Relaxed structures: Pm-3m K3AuO(110) on R-3c Al2O3(01-12)

2 cells of K3AuO(110) on 3 of Al2O3(01-12), with [001] along [01-1-1]; the film is strained by −1.4% and −2.9% in the plane and +2.0% along its normal. The learned potential PET-MAD placed the film on the substrate, for up to three pairs of terminations. DFT then relaxed up to 6 Å on each side of the interface, with the rest of the substrate held and the rest of the film rigid, and the same atoms of each slab alone.

The interface (60 Al, 12 Au, 36 K and 102 O atoms), relaxed in r2SCAN+rVV10:
210
Lattice="0 5.1145 0 -14.2472 0 0 0 0 53.76" pbc="T T F"
O -11.106 1.017 7.286
O -6.357 1.017 7.286
O -1.608 1.017 7.286
O -10.264 3.575 7.288
O -5.515 3.575 7.288
O -0.766 3.575 7.288
Al -9.633 0.123 7.695
Al -4.884 0.123 7.695
Al -0.135 0.123 7.695
Al -11.737 2.68 7.695
Al -6.988 2.68 7.695
Al -2.239 2.68 7.695
O -13.317 1.597 8.201
O -8.568 1.597 8.201
O -3.819 1.597 8.201
O -12.803 4.154 8.201
O -8.053 4.154 8.201
O -3.304 4.154 8.201
Al -11.89 0.474 8.976
Al -7.141 0.474 8.976
Al -2.392 0.474 8.976
Al -14.229 3.032 8.977
Al -9.48 3.032 8.977
Al -4.731 3.032 8.977
O -11.137 2.291 9.425
O -6.388 2.291 9.425
O -1.639 2.291 9.425
O -10.233 4.849 9.426
O -5.484 4.849 9.426
O -0.735 4.849 9.426
O -12.609 0.562 10.702
O -7.86 0.562 10.702
O -3.111 0.562 10.702
O -13.511 3.118 10.703
O -8.762 3.118 10.703
O -4.013 3.118 10.703
Al -11.872 2.348 11.088
Al -7.122 2.348 11.088
Al -2.373 2.348 11.088
Al -9.499 4.905 11.089
Al -4.75 4.905 11.089
Al -0.001 4.905 11.089
O -10.418 1.233 11.796
O -5.669 1.233 11.796
O -0.92 1.233 11.796
O -10.953 3.791 11.796
O -6.203 3.791 11.796
O -1.454 3.791 11.796
Al -11.873 0.119 12.504
Al -7.124 0.119 12.504
Al -2.374 0.119 12.504
Al -9.498 2.676 12.504
Al -4.749 2.676 12.504
Al 0 2.676 12.504
O -12.6 1.909 12.859
O -7.851 1.909 12.859
O -3.102 1.909 12.859
O -13.52 4.466 12.859
O -8.771 4.466 12.859
O -4.022 4.466 12.859
O -11.145 0.206 14.204
O -6.396 0.206 14.204
O -1.647 0.206 14.204
O -10.225 2.763 14.204
O -5.476 2.763 14.204
O -0.727 2.763 14.204
Al -11.873 1.996 14.56
Al -7.124 1.996 14.56
Al -2.374 1.996 14.56
Al -9.498 4.553 14.56
Al -4.749 4.553 14.56
Al 0 4.553 14.56
O -13.327 0.881 15.268
O -8.578 0.881 15.268
O -3.829 0.881 15.268
O -12.793 3.438 15.268
O -8.044 3.438 15.268
O -3.295 3.438 15.268
Al -9.498 2.323 15.976
Al -4.749 2.323 15.976
Al 0 2.323 15.976
Al -11.873 4.881 15.976
Al -7.124 4.881 15.976
Al -2.374 4.881 15.976
O -11.145 1.556 16.331
O -6.396 1.556 16.331
O -1.647 1.556 16.331
O -10.225 4.114 16.331
O -5.476 4.114 16.331
O -0.727 4.114 16.331
O -13.52 2.411 17.676
O -8.771 2.411 17.676
O -4.022 2.411 17.676
O -12.6 4.968 17.676
O -7.851 4.968 17.676
O -3.102 4.968 17.676
Al -11.873 1.643 18.031
Al -7.124 1.643 18.031
Al -2.374 1.643 18.031
Al -9.498 4.201 18.031
Al -4.749 4.201 18.031
Al 0 4.201 18.031
O -10.423 0.52 18.722
O -5.666 0.531 18.725
O -0.919 0.527 18.73
O -10.951 3.079 18.72
O -6.204 3.09 18.713
O -1.454 3.091 18.73
Al -9.488 1.95 19.406
Al -11.888 4.514 19.414
Al -7.104 4.528 19.423
Al -4.735 1.97 19.462
Al -0.028 1.968 19.465
Al -2.382 4.538 19.456
O -12.619 1.186 19.832
O -7.854 1.192 19.83
O -13.505 3.747 19.848
O -8.757 3.743 19.803
O -3.095 1.206 19.86
O -4.005 3.757 19.852
O -10.272 2.017 21.069
O -0.722 2.048 21.143
O -5.465 2.059 21.099
O -11.12 4.561 21.073
O -6.378 4.59 21.096
O -1.641 4.591 21.116
Al -11.953 1.272 21.534
Al -7.008 1.291 21.528
Al -9.479 3.808 21.474
Al -2.368 1.336 21.61
Al -4.741 3.742 21.608
Al -0.022 3.771 21.573
O -8.595 0.1 22.256
O -8.079 2.676 22.256
O -13.277 0.103 22.373
O -3.852 0.127 22.443
O -12.784 2.701 22.372
O -3.312 2.723 22.44
Al -9.575 1.581 22.692
Al -11.718 4.165 22.736
Al -7.067 4.187 22.738
Al -2.295 4.231 22.783
O -11.034 0.69 23.23
O -6.466 0.706 23.287
O -1.577 0.73 23.267
Al -14.237 1.635 23.263
O -10.269 3.237 23.264
O -5.649 3.288 23.264
O -0.832 3.332 23.283
Al -4.89 1.599 23.445
O -13.719 1.647 24.997
O -4.527 1.595 25.196
K -13.89 4.282 25.249
K -11.295 1.95 25.286
K -2.119 2 25.257
K -5.223 4.263 25.474
Au -9.784 4.4 26.907
Au -2.255 4.438 27.177
K -7.806 1.791 28.012
K -4.086 1.794 27.984
K -0.524 1.818 28.222
K -11.286 1.785 28.516
O -9.372 1.791 30.037
O -2.28 1.791 30.044
Au -5.872 4.337 30.002
Au -12.969 4.34 30.201
K -9.307 4.347 30.162
K -2.373 4.348 30.266
K -11.174 1.785 31.925
K -7.612 1.785 31.925
K -4.051 1.785 31.925
K -0.489 1.785 31.925
O -12.955 1.785 33.795
O -5.832 1.785 33.795
K -12.955 4.342 33.795
Au -9.393 4.342 33.795
K -5.832 4.342 33.795
Au -2.27 4.342 33.795
K -11.174 1.785 35.665
K -7.612 1.785 35.665
K -4.051 1.785 35.665
K -0.489 1.785 35.665
O -9.393 1.785 37.535
O -2.27 1.785 37.535
Au -12.955 4.342 37.535
K -9.393 4.342 37.535
Au -5.832 4.342 37.535
K -2.27 4.342 37.535
K -11.174 1.785 39.404
K -7.612 1.785 39.404
K -4.051 1.785 39.404
K -0.489 1.785 39.404
O -12.955 1.785 41.274
O -5.832 1.785 41.274
K -12.955 4.342 41.274
Au -9.393 4.342 41.274
K -5.832 4.342 41.274
Au -2.27 4.342 41.274
K -7.803 1.784 42.935
K -0.679 1.784 42.935
K -11.286 1.787 43.289
K -4.162 1.787 43.289
Au -13.198 4.349 44.714
Au -6.074 4.349 44.714
O -9.291 1.784 45.05
O -2.167 1.784 45.05
K -9.783 4.343 45.141
K -2.66 4.343 45.141
K -7.292 1.786 46.42
K -0.169 1.786 46.42

The strained slab of Pm-3m K3AuO(110) alone (12 Au, 36 K and 12 O atoms), relaxed in r2SCAN+rVV10:
60
Lattice="0 5.1145 0 -14.2472 0 0 0 0 34.56" pbc="T T F"
K -10.813 1.758 6.575
K -3.682 1.756 6.58
K -13.352 4.313 7.767
K -6.227 4.311 7.756
O -12.827 1.755 7.889
O -5.7 1.754 7.888
Au -9.643 4.314 8.262
Au -2.521 4.312 8.268
K -7.713 1.756 9.64
K -0.592 1.756 9.641
K -11.376 1.749 10.008
K -4.256 1.75 10.012
O -9.37 1.751 11.643
O -2.248 1.752 11.644
Au -13.017 4.307 11.717
K -9.397 4.309 11.706
Au -5.893 4.308 11.72
K -2.274 4.309 11.707
K -11.167 1.748 13.528
K -7.605 1.748 13.528
K -4.044 1.748 13.528
K -0.482 1.748 13.528
O -12.948 1.748 15.397
O -5.825 1.748 15.397
K -12.948 4.306 15.397
Au -9.386 4.306 15.397
K -5.825 4.306 15.397
Au -2.263 4.306 15.397
K -11.167 1.748 17.267
K -7.605 1.748 17.267
K -4.044 1.748 17.267
K -0.482 1.748 17.267
O -9.386 1.748 19.137
O -2.263 1.748 19.137
Au -12.948 4.306 19.137
K -9.386 4.306 19.137
Au -5.825 4.306 19.137
K -2.263 4.306 19.137
K -11.167 1.748 21.007
K -7.605 1.748 21.007
K -4.044 1.748 21.007
K -0.482 1.748 21.007
O -12.948 1.748 22.876
O -5.825 1.748 22.876
K -12.948 4.306 22.876
Au -9.386 4.306 22.876
K -5.825 4.306 22.876
Au -2.263 4.306 22.876
K -7.796 1.747 24.537
K -0.672 1.747 24.537
K -11.279 1.751 24.892
K -4.155 1.751 24.892
Au -13.191 4.312 26.317
Au -6.067 4.312 26.317
O -9.284 1.748 26.652
O -2.16 1.748 26.652
K -9.776 4.307 26.744
K -2.653 4.307 26.744
K -7.285 1.75 28.022
K -0.162 1.75 28.022
